Relaxed point defects in SiC (P63mc)

Each is one defect in a periodic cell, named by the atoms that it adds and removes. Nearby atoms may have rearranged, and its site needn't be the most stable one. Unless it was free, the lattice is the bulk crystal's, which may come from another functional.

O in place of one C atom (C91OSi92, charge +2), relaxed in r2SCAN:
184
Lattice="1.5388 7.9959 10.0763 10.7717 7.9959 0 -9.2329 10.6612 0" pbc="T T T"
Si -3.079 5.335 0
Si 6.155 5.333 0
Si -4.617 7.996 0
Si -1.541 7.998 0
Si 1.54 7.997 -0.001
Si 4.617 7.996 0
Si -3.079 10.661 0.002
Si -0.001 10.663 0.002
Si 3.079 10.66 0.002
Si 6.154 10.662 0
Si -4.615 13.325 0
Si -1.54 13.327 0.002
Si 1.537 13.326 0.002
Si 4.616 13.326 0.001
Si -0.003 15.993 0.001
Si 3.077 15.992 0
C 1.534 2.663 1.912
C -0.001 5.331 1.888
C 3.073 5.329 1.889
C -4.615 7.997 1.888
C -1.537 7.997 1.888
C 1.537 7.997 1.887
C 4.614 7.996 1.889
C 7.692 7.996 1.889
C -6.154 10.66 1.889
C -3.077 10.663 1.889
C 0.001 10.663 1.887
C 3.079 10.663 1.888
C 6.157 10.662 1.891
C 9.237 10.659 1.913
C -4.62 13.326 1.89
C -1.539 13.329 1.888
C 1.538 13.329 1.888
C 4.616 13.329 1.889
C 7.696 13.325 1.89
C -3.08 15.992 1.888
C 0 15.997 1.89
C 3.076 15.995 1.889
C 1.538 18.662 1.913
Si 10.771 9.774 2.402
Si -1.538 4.455 2.512
Si 1.536 4.454 2.512
Si -3.076 7.11 2.517
Si 0 7.112 2.518
Si 3.075 7.109 2.516
Si 6.149 7.106 2.518
Si -4.611 9.771 2.519
Si -1.538 9.775 2.519
Si 1.54 9.774 2.519
Si 4.615 9.773 2.519
Si 7.683 9.767 2.513
Si -6.146 12.43 2.512
Si -3.077 12.438 2.518
Si 0 12.439 2.521
Si 3.078 12.439 2.521
Si 6.154 12.44 2.519
Si -4.618 15.104 2.517
Si -1.541 15.105 2.519
Si 1.538 15.104 2.52
Si 4.619 15.105 2.519
Si -0.013 17.766 2.514
Si 3.089 17.764 2.513
C 1.521 4.43 4.41
C 0 7.105 4.414
C 3.072 7.104 4.412
C -4.615 9.774 4.415
C -1.537 9.775 4.414
C 1.541 9.773 4.414
C 4.62 9.77 4.415
C 7.712 9.766 4.411
C -6.176 12.43 4.41
C -3.082 12.44 4.414
C -0.002 12.44 4.416
C 3.077 12.44 4.416
C 6.156 12.439 4.415
C 9.249 12.427 4.41
C -4.621 15.104 4.414
C -1.541 15.11 4.414
C 1.538 15.107 4.416
C 4.617 15.109 4.414
C 7.7 15.102 4.412
C -3.079 17.771 4.414
C 0.001 17.791 4.411
C 3.076 17.789 4.411
O 1.54 20.441 4.409
Si -1.537 8.001 5.04
Si 1.537 8 5.04
Si 4.612 7.995 5.041
Si -3.073 10.662 5.04
Si 0.002 10.663 5.039
Si 3.077 10.664 5.039
Si 6.142 10.669 5.043
Si -4.607 13.333 5.043
Si -1.538 13.329 5.041
Si 1.538 13.325 5.04
Si 4.612 13.329 5.04
Si 7.684 13.335 5.042
Si -6.148 15.999 5.043
Si -3.08 15.994 5.041
Si -0.002 15.981 5.043
Si 3.078 15.979 5.042
Si 6.159 15.991 5.04
Si -0.001 5.345 5.051
Si 9.134 10.72 5.075
Si 1.539 18.538 5.077
Si -1.552 18.652 5.051
Si 4.629 18.65 5.051
Si 3.172 21.378 5.074
C 1.538 7.999 6.929
C -3.074 10.665 6.928
C 0.002 10.664 6.929
C 3.08 10.662 6.929
C 6.156 10.66 6.926
C -4.62 13.325 6.926
C -1.541 13.328 6.929
C 1.538 13.327 6.928
C 4.618 13.328 6.928
C 7.699 13.327 6.925
C 10.772 13.33 6.93
C -6.161 15.992 6.927
C -3.082 15.993 6.926
C -0.003 15.996 6.926
C 3.079 15.995 6.925
C 6.16 15.992 6.926
C 9.235 15.996 6.928
C -4.621 18.657 6.927
C -1.543 18.658 6.929
C 1.538 18.675 6.913
C 4.619 18.656 6.929
C 0.014 21.315 6.912
C 3.061 21.314 6.912
Si 0 8.889 7.558
Si 3.076 8.887 7.558
Si -1.536 11.551 7.56
Si 1.541 11.551 7.557
Si 4.614 11.553 7.558
Si 7.683 11.557 7.56
Si -3.078 14.217 7.559
Si -0.001 14.213 7.558
Si 3.078 14.213 7.557
Si 6.155 14.217 7.559
Si 9.232 14.224 7.561
Si -7.694 16.889 7.563
Si -4.618 16.882 7.559
Si -1.545 16.878 7.562
Si 1.539 16.868 7.56
Si 4.623 16.875 7.561
Si 7.696 16.884 7.559
Si -3.086 19.545 7.561
Si -0.012 19.54 7.562
Si 3.089 19.539 7.562
Si 6.161 19.544 7.562
Si 1.538 22.225 7.563
Si 4.625 22.217 7.56
C 1.538 16.885 9.447
C 0 19.547 9.447
C 3.077 19.547 9.447
C -1.536 22.21 9.448
C 1.538 22.211 9.447
C 4.611 22.21 9.448
C 3.078 8.886 9.457
C 4.616 11.549 9.457
C -1.536 11.551 9.46
C 1.54 11.551 9.457
C -3.08 14.215 9.452
C -0.001 14.217 9.451
C 3.078 14.216 9.45
C 6.156 14.214 9.452
C 9.233 14.217 9.453
C -4.619 16.88 9.452
C -1.54 16.882 9.452
C 4.617 16.88 9.452
C 7.694 16.883 9.453
C 10.772 16.883 9.458
C -3.078 19.546 9.452
C 6.155 19.546 9.453
C 3.076 24.88 9.46
Si 1.539 7.999 10.065
Si 0.001 10.664 10.065
Si 3.078 10.663 10.064
Si 1.538 13.333 10.071
Si 4.617 13.33 10.075
Si 9.228 15.993 10.072
Si -4.614 18.655 10.073

O in place of one C atom (C47OSi48, charge +1, atomic moments summing to 0.4 μB), relaxed in HSE06:
96
Lattice="0 0 10.0763 9.2329 5.3306 0 0 10.6612 0" pbc="T T T"
Si 4.616 7.993 0.009
Si 7.705 7.989 0.004
Si 6.157 10.664 0.008
C 1.558 2.657 1.889
C 0.005 5.324 1.886
C 3.083 5.321 1.886
C 6.162 5.328 1.886
C 1.544 7.984 1.882
C 4.626 7.988 1.895
C 7.73 7.975 1.936
C 0.015 10.646 1.889
C 3.087 10.654 1.886
C 6.166 10.656 1.895
C 4.627 13.327 1.882
C 7.704 13.325 1.886
Si 0.051 1.744 2.449
Si 1.542 4.44 2.506
Si 4.622 4.438 2.517
Si 0.005 7.101 2.516
Si 3.082 7.098 2.517
Si 6.158 7.097 2.524
Si 1.56 9.751 2.509
Si 4.625 9.766 2.518
Si 7.702 9.774 2.523
Si 3.105 12.427 2.509
Si 6.163 12.437 2.516
Si 7.694 15.098 2.505
O 0.317 1.589 4.261
C 1.521 4.404 4.401
C 4.623 4.445 4.412
C 7.716 4.474 4.4
C 0.002 7.101 4.412
C 3.065 7.092 4.412
C 6.122 7.095 4.413
C 1.564 9.749 4.407
C 4.622 9.769 4.414
C 7.685 9.815 4.411
C 3.108 12.428 4.407
C 6.16 12.46 4.411
Si 1.622 2.663 5.031
Si 4.634 2.675 5.04
Si -0.001 5.327 5.043
Si 3.082 5.32 5.038
Si 6.159 5.333 5.044
Si 1.542 7.974 5.041
Si 4.597 7.994 5.048
Si 0.045 10.585 5.03
Si 3.096 10.65 5.04
Si 6.145 10.682 5.048
Si 7.705 13.329 5.038
Si 7.446 8.146 5.157
C 0.006 0.022 6.891
C 1.522 2.647 6.891
C 4.618 2.666 6.924
C 0.002 5.325 6.925
C 3.078 5.327 6.923
C 6.16 5.33 6.926
C 1.538 7.993 6.925
C 4.61 7.995 6.935
C 3.08 10.659 6.925
C 6.152 10.667 6.935
C 7.697 13.328 6.922
C 7.676 8.005 6.98
Si 3.08 3.553 7.545
Si 0.002 8.882 7.545
Si 1.54 6.215 7.557
Si 4.619 6.219 7.559
Si 7.693 6.221 7.557
Si 3.077 8.881 7.562
Si 6.138 8.894 7.584
Si 9.231 8.883 7.557
Si 1.547 11.545 7.554
Si 7.695 11.549 7.559
Si 4.617 11.553 7.562
Si 6.159 14.215 7.558
C 3.081 3.551 9.442
C 1.544 6.216 9.449
C 0.005 8.884 9.442
C 1.543 11.547 9.445
C 6.161 14.213 9.45
C 0.011 3.549 9.453
C 4.622 6.218 9.452
C 7.703 6.214 9.453
C 3.082 8.883 9.453
C 6.157 8.885 9.484
C 4.62 11.548 9.453
C 7.699 11.547 9.452
Si 1.549 2.662 10.062
Si 0.005 5.331 10.071
Si 3.082 5.33 10.071
Si 6.157 5.326 10.071
Si 1.545 7.991 10.069
Si 0.007 10.653 10.062
Si 3.086 10.657 10.072
Si 4.623 13.323 10.069
Si 7.697 13.323 10.071

O in place of one C atom (C47OSi48), loosely relaxed in HSE06:
96
Lattice="0 0 10.0763 9.2329 5.3306 0 0 10.6612 0" pbc="T T T"
Si 6.154 5.332 0
Si 4.612 7.996 0.019
Si 7.7 7.993 0.014
Si 3.078 10.661 0.001
Si 6.15 10.667 0.016
Si 9.23 10.662 0.001
C 1.563 2.666 1.868
C -0.001 5.327 1.89
C 3.082 5.323 1.886
C 6.157 5.332 1.891
C 1.546 7.981 1.881
C 4.626 7.989 1.905
C 7.734 7.973 1.944
C 0.01 10.624 1.859
C 3.082 10.658 1.891
C 6.161 10.659 1.9
C 4.625 13.326 1.885
C 7.7 13.322 1.885
Si 0.07 1.722 2.424
Si 1.537 4.442 2.505
Si 4.62 4.439 2.521
Si 0.004 7.102 2.521
Si 3.084 7.097 2.525
Si 1.556 9.748 2.514
Si 4.623 9.768 2.528
Si 7.697 9.774 2.547
Si 3.096 12.434 2.524
Si 6.159 12.437 2.525
Si 7.691 15.097 2.501
Si 6.165 7.103 2.552
O 0.538 1.411 4.086
C 1.515 4.413 4.396
C 4.623 4.448 4.414
C 7.713 4.475 4.395
C 0.003 7.108 4.415
C 3.077 7.09 4.418
C 6.147 7.119 4.437
C 1.574 9.718 4.413
C 4.621 9.772 4.421
C 7.659 9.838 4.426
C 3.101 12.445 4.423
C 6.154 12.467 4.417
Si 1.533 2.652 5.02
Si 4.626 2.679 5.041
Si 3.077 5.315 5.033
Si 6.161 5.354 5.04
Si 1.553 7.964 5.042
Si 4.622 7.994 5.049
Si 0.051 10.596 5.005
Si 3.093 10.655 5.038
Si 6.145 10.682 5.049
Si 9.215 10.657 5.037
Si 7.702 13.337 5.033
Si 7.672 8.075 5.138
C 0.002 0.031 6.883
C 1.513 2.648 6.899
C 4.613 2.672 6.928
C 3.07 5.328 6.921
C 6.156 5.335 6.928
C 1.535 7.992 6.928
C 4.605 7.999 6.94
C 3.077 10.66 6.928
C 6.142 10.673 6.941
C 9.227 10.656 6.926
C 7.691 13.333 6.92
C 7.636 8.029 7.021
Si 3.069 3.551 7.538
Si 9.231 14.221 7.533
Si 6.153 3.561 7.557
Si 1.531 6.214 7.557
Si 4.613 6.222 7.557
Si 7.686 6.244 7.557
Si 3.073 8.883 7.561
Si 6.129 8.9 7.597
Si 9.209 8.877 7.56
Si 1.543 11.548 7.551
Si 4.612 11.558 7.563
Si 7.689 11.551 7.557
C 1.537 0.888 9.443
C 3.078 3.555 9.436
C 0.001 8.881 9.429
C 0.004 3.556 9.46
C 6.157 3.556 9.452
C 1.538 6.216 9.451
C 4.616 6.222 9.455
C 7.697 6.216 9.457
C 3.077 8.885 9.457
C 6.143 8.893 9.5
C 7.692 11.549 9.454
C 4.613 11.553 9.458
Si 1.546 2.669 10.056
Si 4.616 2.667 10.072
Si 3.078 5.33 10.071
Si 1.54 7.992 10.068
Si 0 10.647 10.052
Si 7.694 13.325 10.069

S in place of one Si atom (C48SSi47, charge +1, atomic moments summing to 0.5 μB), loosely relaxed in HSE06:
96
Lattice="0 0 10.0763 9.2329 5.3306 0 0 10.6612 0" pbc="T T T"
Si 1.517 2.676 0.013
Si 4.611 2.668 0.002
Si 3.057 5.319 -0.001
Si 1.586 7.966 0.021
Si 3.125 10.637 0.021
Si 6.154 10.687 0
Si 9.228 10.665 0.001
Si 7.673 13.339 0.013
S 0.13 10.582 0.058
C 1.542 2.66 1.888
C 0.004 5.329 1.887
C 3.078 5.323 1.887
C 6.159 5.33 1.877
C 1.554 7.984 1.898
C 4.623 7.991 1.884
C 7.697 7.993 1.877
C 0.058 10.628 1.854
C 3.095 10.654 1.898
C 6.162 10.665 1.887
C 4.62 13.324 1.888
C 7.7 13.326 1.888
Si 0.002 1.795 2.504
Si 1.54 4.442 2.525
Si 4.615 4.437 2.516
Si 0.006 7.101 2.525
Si 3.092 7.094 2.527
Si 6.157 7.106 2.516
Si 1.59 9.742 2.545
Si 4.633 9.765 2.527
Si 7.697 9.775 2.516
Si 3.086 12.434 2.525
Si 6.155 12.436 2.525
Si 7.678 15.091 2.505
C 0.001 1.763 4.395
C 1.538 4.436 4.417
C 4.614 4.438 4.404
C 0.004 7.108 4.417
C 3.081 7.104 4.419
C 6.157 7.107 4.406
C 1.544 9.769 4.427
C 4.621 9.772 4.419
C 7.696 9.778 4.404
C 3.079 12.434 4.416
C 6.159 12.443 4.417
C 7.706 15.108 4.395
Si 1.541 2.659 5.035
Si 4.619 2.667 5.038
Si 0 5.328 5.038
Si 3.079 5.326 5.038
Si 6.149 5.329 5.02
Si 1.544 7.988 5.045
Si 4.622 7.994 5.039
Si 7.693 8.003 5.019
Si 0.002 10.66 5.036
Si 3.087 10.661 5.046
Si 6.16 10.664 5.039
Si 7.701 13.328 5.036
C 1.534 2.654 6.935
C 4.614 2.667 6.926
C 3.071 5.329 6.925
C 6.141 5.325 6.898
C 9.214 5.341 6.939
C 1.536 8.001 6.94
C 4.618 7.996 6.926
C 7.693 8.012 6.898
C 3.071 10.662 6.94
C 6.154 10.669 6.925
C 9.23 10.663 6.926
C 7.701 13.337 6.935
Si 6.151 3.561 7.549
Si 7.651 6.246 7.526
Si 0.003 8.901 7.544
Si 9.226 8.886 7.549
Si 1.525 11.54 7.545
Si 3.075 3.552 7.552
Si 1.536 6.216 7.555
Si 4.612 6.217 7.552
Si 3.085 8.881 7.559
Si 6.156 8.892 7.552
Si 4.617 11.555 7.556
Si 7.695 11.554 7.552
C 3.063 3.531 9.449
C 6.154 3.564 9.448
C 4.576 6.214 9.448
C 7.478 6.348 9.358
C 6.141 8.926 9.448
C 9.225 8.885 9.448
C 7.705 11.577 9.449
C 1.529 6.214 9.45
C 0.053 8.908 9.496
C 3.086 8.882 9.456
C 1.542 11.493 9.496
C 4.614 11.564 9.451
Si 6.11 5.339 10.065
Si 4.623 7.993 10.071
Si 7.665 8.034 10.065

S in place of one Si atom (C48SSi47), relaxed in HSE06:
96
Lattice="0 0 10.0763 9.2329 5.3306 0 0 10.6612 0" pbc="T T T"
Si 1.505 2.668 0.007
Si 3.039 5.312 0.001
Si 1.591 7.956 0.021
Si 3.131 10.639 0.021
Si 6.148 10.706 0.002
Si 7.675 13.351 0.007
S 0.197 10.538 0.089
C 1.54 2.657 1.886
C 0.004 5.329 1.886
C 3.073 5.318 1.89
C 6.16 5.332 1.867
C 1.56 7.979 1.901
C 4.624 7.991 1.884
C 7.695 7.993 1.867
C 0.079 10.614 1.885
C 3.103 10.654 1.902
C 6.163 10.672 1.891
C 4.621 13.325 1.886
C 7.704 13.329 1.886
Si 1.538 4.437 2.524
Si 4.619 4.439 2.508
Si 7.682 4.437 2.498
Si 0.01 7.1 2.523
Si 3.095 7.09 2.527
Si 6.161 7.103 2.507
Si 9.23 7.118 2.496
Si 4.638 9.765 2.527
Si 7.697 9.771 2.508
Si 3.087 12.434 2.523
Si 6.159 12.441 2.524
Si 1.599 9.738 2.554
C 0.003 1.761 4.391
C 1.538 4.433 4.418
C 4.614 4.437 4.397
C 0.008 7.107 4.417
C 3.086 7.101 4.421
C 6.159 7.105 4.401
C 1.555 9.765 4.436
C 4.626 9.77 4.421
C 7.696 9.779 4.397
C 3.082 12.432 4.417
C 6.163 12.443 4.418
C 7.709 15.107 4.391
Si 1.54 2.654 5.037
Si 4.621 2.668 5.038
Si 0 5.327 5.038
Si 3.082 5.324 5.041
Si 6.151 5.326 5.016
Si 4.628 7.991 5.044
Si 7.696 8.002 5.016
Si 0.005 10.658 5.044
Si 6.163 10.663 5.042
Si 7.705 13.331 5.037
Si 1.55 7.988 5.052
Si 3.091 10.658 5.053
C 1.536 2.653 6.935
C 4.613 2.666 6.926
C 3.073 5.33 6.926
C 6.137 5.314 6.881
C 9.208 5.342 6.943
C 1.539 7.998 6.943
C 4.622 7.993 6.931
C 7.7 8.021 6.879
C 3.073 10.663 6.945
C 6.155 10.666 6.927
C 9.231 10.663 6.925
C 7.704 13.335 6.935
Si 6.154 3.564 7.548
Si 9.223 8.881 7.549
Si 1.518 0.875 7.553
Si 3.075 3.553 7.554
Si 1.537 6.214 7.561
Si 4.624 6.213 7.566
Si 7.62 6.265 7.556
Si 0.004 8.906 7.552
Si 3.089 8.88 7.563
Si 6.164 8.882 7.566
Si 4.62 11.556 7.56
Si 7.694 11.554 7.554
C 7.361 6.419 9.3
C 6.15 3.572 9.445
C 9.213 8.887 9.445
C 3.054 3.528 9.45
C 1.521 6.204 9.454
C 4.535 6.203 9.458
C 0.072 8.875 9.497
C 3.089 8.88 9.459
C 6.127 8.968 9.458
C 1.571 11.493 9.497
C 4.614 11.576 9.454
C 7.701 11.586 9.451
Si 6.116 5.375 10.036
Si 7.637 8.015 10.035
Si 4.609 2.678 10.074
Si 4.629 7.99 10.064
Si 9.218 10.663 10.074

S in place of one Si atom (C48SSi47, charge -1, atomic moments summing to 0.5 μB), relaxed in HSE06:
96
Lattice="0 0 10.0763 9.2329 5.3306 0 0 10.6612 0" pbc="T T T"
Si 1.569 7.976 0
Si 3.11 10.651 0.001
S 0.467 10.388 0.187
C 1.534 2.667 1.88
C 4.614 2.672 1.882
C 3.073 5.33 1.885
C 6.146 5.338 1.877
C 1.541 7.986 1.89
C 4.615 8 1.88
C 7.688 8.007 1.876
C 3.09 10.67 1.893
C 6.156 10.672 1.886
C 9.23 10.666 1.881
C 7.693 13.336 1.881
C 0.003 0.002 2.018
Si 3.078 1.781 2.516
Si 1.534 4.448 2.513
Si 4.615 4.448 2.507
Si 7.667 4.449 2.518
Si 3.079 7.105 2.515
Si 6.156 7.112 2.508
Si 9.217 7.131 2.516
Si 1.562 9.762 2.528
Si 4.621 9.778 2.516
Si 7.69 9.777 2.507
Si 6.15 12.444 2.514
Si 9.232 12.44 2.515
C 0 1.787 4.41
C 3.074 1.778 4.411
C 4.612 4.443 4.402
C 7.687 4.443 4.411
C 1.538 4.45 4.406
C 3.083 7.106 4.409
C 6.158 7.11 4.405
C 1.554 9.767 4.426
C 4.623 9.773 4.409
C 7.694 9.783 4.402
C 6.151 12.442 4.407
C 9.232 12.445 4.411
Si 0.002 0.002 5.03
Si 1.536 2.674 5.031
Si 4.614 2.67 5.034
Si 3.079 5.333 5.036
Si 6.15 5.332 5.035
Si 1.548 7.997 5.039
Si 4.623 7.996 5.037
Si 7.695 8.006 5.034
Si 3.085 10.658 5.04
Si 6.158 10.665 5.036
Si 9.232 10.668 5.034
Si 7.69 13.332 5.033
C 1.536 2.671 6.914
C 4.612 2.667 6.921
C 3.077 5.332 6.923
C 6.147 5.328 6.905
C 9.22 5.34 6.926
C 1.543 7.995 6.922
C 4.623 7.996 6.922
C 7.695 8.013 6.904
C 3.082 10.663 6.923
C 6.155 10.668 6.922
C 9.231 10.669 6.922
C 7.689 13.333 6.915
Si 1.534 0.892 7.533
Si 6.152 3.566 7.548
Si 0 8.891 7.531
Si 3.085 8.884 7.549
Si 9.226 8.887 7.548
Si 3.074 3.554 7.554
Si 1.54 6.22 7.559
Si 4.623 6.218 7.564
Si 7.664 6.244 7.59
Si 6.163 8.887 7.564
Si 4.617 11.555 7.561
Si 7.694 11.56 7.554
C 3.072 3.552 9.45
C 6.148 3.569 9.442
C 7.525 6.326 9.376
C 0.017 8.773 9.404
C 3.091 8.881 9.439
C 9.22 8.894 9.442
C 1.645 11.598 9.405
C 7.696 11.565 9.45
C 1.541 6.199 9.45
C 4.577 6.213 9.455
C 6.145 8.932 9.455
C 4.634 11.564 9.453
Si 6.166 5.37 10.045
Si 7.671 7.978 10.044
Si 1.52 2.682 10.065
Si 4.614 2.674 10.066
Si 3.066 5.326 10.071
Si 4.628 7.995 10.059
Si 6.156 10.681 10.071
Si 9.226 10.666 10.066
Si 7.672 13.34 10.067

S in place of one Si atom (C48SSi47, charge -2), loosely relaxed in HSE06:
96
Lattice="0 0 10.0763 9.2329 5.3306 0 0 10.6612 0" pbc="T T T"
S 8.81 15.743 0.188
C 1.554 2.675 1.875
C 4.629 2.673 1.882
C 0.011 5.336 1.881
C 3.086 5.336 1.889
C 6.156 5.342 1.892
C 1.555 8 1.883
C 4.627 8.003 1.882
C 7.706 8.004 1.88
C 3.095 10.669 1.877
C 6.166 10.666 1.89
C 7.706 13.319 1.894
C 0.015 10.662 2.049
Si 0.022 1.791 2.516
Si 3.084 1.781 2.505
Si 1.548 4.445 2.507
Si 4.623 4.449 2.514
Si 0.012 7.11 2.516
Si 3.09 7.11 2.513
Si 6.164 7.115 2.514
Si 1.567 9.781 2.52
Si 4.625 9.78 2.507
Si 7.703 9.78 2.512
Si 6.164 12.441 2.516
Si 7.691 15.1 2.521
C 0.007 1.794 4.412
C 3.083 1.78 4.404
C 4.619 4.443 4.409
C 7.685 4.436 4.425
C 1.547 4.455 4.402
C 0.012 7.117 4.413
C 3.097 7.107 4.407
C 6.169 7.112 4.411
C 1.561 9.769 4.417
C 4.633 9.774 4.403
C 7.703 9.789 4.405
C 6.158 12.441 4.41
Si 1.545 2.677 5.035
Si 4.619 2.667 5.039
Si 0.011 5.341 5.037
Si 3.087 5.333 5.039
Si 6.161 5.327 5.04
Si 1.562 8.001 5.036
Si 4.632 8.001 5.038
Si 7.71 8.012 5.032
Si 0.007 10.664 5.031
Si 3.093 10.66 5.037
Si 6.164 10.668 5.04
Si 7.696 13.333 5.043
C 0.01 0.007 6.929
C 1.544 2.684 6.902
C 4.618 2.667 6.923
C 0.008 5.344 6.924
C 3.088 5.335 6.924
C 6.155 5.331 6.915
C 1.56 7.996 6.909
C 4.633 7.997 6.925
C 7.705 8.017 6.903
C 3.097 10.657 6.904
C 6.164 10.668 6.924
C 7.697 13.327 6.92
Si 0.014 3.558 7.547
Si 7.692 6.241 7.544
Si 0.019 8.878 7.549
Si 3.09 8.894 7.549
Si 1.573 0.908 7.588
Si 3.08 3.553 7.567
Si 6.162 3.558 7.55
Si 1.55 6.229 7.562
Si 4.63 6.222 7.569
Si 6.171 8.889 7.562
Si 4.617 11.553 7.568
Si 7.703 11.558 7.569
C 1.756 1.013 9.354
C 0.014 3.566 9.441
C 6.162 3.559 9.438
C 7.501 6.358 9.363
C 0.025 8.672 9.381
C 3.096 8.892 9.442
C 3.105 3.596 9.457
C 1.56 6.205 9.453
C 4.593 6.229 9.459
C 6.152 8.916 9.455
C 7.692 11.529 9.459
C 4.665 11.555 9.458
Si 1.568 2.645 10.038
Si 3.075 10.697 10.039
Si 4.622 2.671 10.058
Si 0.01 5.337 10.063
Si 3.088 5.339 10.074
Si 6.146 5.339 10.069
Si 1.571 7.984 10.06
Si 4.627 8.003 10.063
Si 7.696 8.029 10.056
Si 6.166 10.67 10.075
Si 7.695 13.317 10.073

Se in place of one C atom (C47SeSi48, charge +2), loosely relaxed in r2SCAN:
96
Lattice="0 0 10.0763 9.2329 5.3306 0 0 10.6612 0" pbc="T T T"
Si 3.087 5.338 0.002
Si 1.543 7.984 0.003
Si 4.606 7.999 0.003
Si 6.148 10.67 0.003
Si 4.629 13.329 0.003
Si 7.693 13.315 0.002
C 1.564 2.679 1.837
C 7.669 8.01 1.838
C 0 10.631 1.837
C 4.622 2.669 1.887
C 0.001 5.324 1.893
C 3.085 5.332 1.887
C 6.16 5.332 1.893
C 1.538 7.989 1.887
C 4.612 8 1.887
C 3.073 10.664 1.893
C 6.149 10.663 1.888
C 7.696 13.319 1.887
Si -0.001 1.776 2.166
Si 4.618 4.443 2.516
Si 1.548 4.452 2.502
Si -0.001 7.103 2.516
Si 3.077 7.107 2.511
Si 6.14 7.109 2.502
Si 1.543 9.759 2.502
Si 4.612 9.774 2.516
Si 7.684 9.783 2.503
Si 3.091 12.44 2.502
Si 6.155 12.437 2.511
Si 7.688 15.089 2.502
Se 0.001 1.777 4.404
C 4.625 4.446 4.412
C 1.568 4.481 4.41
C 0 7.097 4.412
C 3.078 7.107 4.403
C 6.108 7.111 4.41
C 1.559 9.728 4.41
C 4.608 9.778 4.412
C 7.666 9.812 4.411
C 3.126 12.443 4.41
C 6.155 12.437 4.404
C 7.674 15.059 4.41
Si 0.002 5.335 5.049
Si 6.152 5.327 5.049
Si 3.113 5.365 5.041
Si 1.552 7.949 5.041
Si 4.571 8.008 5.042
Si 3.083 10.659 5.049
Si 6.122 10.694 5.042
Si 4.664 13.338 5.041
Si 7.682 13.279 5.041
Si 1.818 2.826 5.152
Si 7.417 8.156 5.152
Si 0.001 10.34 5.151
C 0.002 5.332 6.925
C 3.088 5.336 6.925
C 6.155 5.329 6.925
C 1.541 7.985 6.925
C 4.608 8 6.926
C 3.08 10.66 6.925
C 6.148 10.667 6.926
C 4.627 13.33 6.925
C 7.695 13.316 6.925
C 1.567 2.681 6.965
C 7.667 8.011 6.965
C 0.001 10.629 6.964
Si 0.002 3.573 7.559
Si 3.121 3.577 7.589
Si 1.547 6.213 7.564
Si 4.621 6.226 7.565
Si 7.679 6.209 7.559
Si 0.003 8.837 7.589
Si 3.072 8.883 7.565
Si 6.116 8.908 7.59
Si 1.557 11.54 7.559
Si 7.691 11.544 7.565
Si 4.616 11.557 7.564
Si 6.165 14.212 7.564
C 0.002 3.554 9.441
C 7.696 6.219 9.441
C 1.541 11.55 9.441
C 3.104 3.568 9.454
C 1.544 6.212 9.455
C 4.624 6.225 9.455
C 0.003 8.856 9.455
C 3.072 8.886 9.455
C 6.133 8.899 9.455
C 7.694 11.542 9.455
C 4.614 11.556 9.455
C 6.166 14.216 9.455
Si 1.566 2.68 10.024
Si 7.67 8.01 10.024
Si 0.001 10.631 10.024
Si 0.002 5.33 10.075
Si 6.156 5.33 10.075
Si 3.079 10.662 10.075

Se in place of one C atom (C47SeSi48), loosely relaxed in r2SCAN:
96
Lattice="0 0 10.0763 9.2329 5.3306 0 0 10.6612 0" pbc="T T T"
Si 3.081 5.334 -0.001
Si 4.621 13.327 -0.001
C 1.557 2.675 1.846
C 7.666 8.006 1.839
C 9.228 15.961 1.84
C 4.615 2.664 1.887
C 3.078 5.329 1.887
C 6.15 5.326 1.879
C 1.534 7.986 1.883
C 4.605 7.995 1.882
C 3.068 10.661 1.88
C 6.144 10.66 1.882
C 9.229 10.654 1.88
C 7.688 13.316 1.884
Si 9.225 7.103 2.228
Si 4.614 4.44 2.519
Si 1.537 4.451 2.51
Si 3.071 7.104 2.526
Si 6.137 7.101 2.505
Si 1.541 9.757 2.505
Si 4.604 9.773 2.516
Si 7.682 9.782 2.504
Si 3.084 12.431 2.51
Si 6.149 12.432 2.526
Si 9.227 12.428 2.517
Si 7.679 15.089 2.505
C 4.619 4.443 4.409
C 1.555 4.483 4.408
C 3.073 7.107 4.416
C 6.094 7.088 4.394
C 1.576 9.726 4.396
C 4.594 9.781 4.403
C 7.675 9.831 4.392
C 3.12 12.431 4.407
C 6.149 12.431 4.416
C 9.23 12.419 4.405
C 7.652 15.058 4.398
Se 9.187 7.09 4.466
Si 6.146 5.325 5.039
Si 3.106 5.352 5.045
Si 1.533 7.963 5.048
Si 3.074 10.654 5.041
Si 9.225 10.662 5.041
Si 4.648 13.338 5.044
Si 4.591 8.017 5.055
Si 6.124 10.666 5.05
Si 7.694 13.288 5.051
Si 1.827 2.831 5.162
Si 7.294 8.224 5.197
Si 9.232 15.563 5.186
C 3.079 5.333 6.927
C 6.15 5.327 6.923
C 1.541 7.973 6.929
C 4.586 7.992 6.934
C 3.068 10.659 6.925
C 6.136 10.678 6.931
C 9.226 10.653 6.925
C 4.619 13.326 6.927
C 7.679 13.305 6.931
C 1.556 2.675 6.971
C 7.671 8 6.981
C 9.225 15.965 6.978
Si 6.11 8.902 7.537
Si 9.226 14.167 7.544
Si 1.533 0.887 7.556
Si 3.106 3.57 7.562
Si 1.545 6.209 7.561
Si 4.608 6.23 7.556
Si 7.687 6.213 7.56
Si 3.064 8.87 7.559
Si 9.23 8.88 7.557
Si 7.675 11.545 7.558
Si 4.611 11.559 7.562
Si 6.162 14.201 7.556
C 1.536 0.886 9.444
C 3.097 3.564 9.447
C 7.685 6.213 9.446
C 6.128 8.898 9.435
C 9.23 8.883 9.445
C 9.232 14.184 9.438
C 1.538 6.207 9.453
C 4.616 6.222 9.45
C 3.066 8.883 9.453
C 7.688 11.54 9.453
C 4.605 11.554 9.453
C 6.158 14.211 9.45
Si 1.555 2.675 10.03
Si 7.662 8.007 10.023
Si 9.226 15.959 10.024
Si 6.148 5.326 10.068
Si 1.535 7.982 10.072
Si 4.605 7.999 10.07
Si 3.072 10.658 10.068
Si 6.141 10.663 10.07
Si 9.228 10.659 10.069
Si 7.69 13.314 10.072
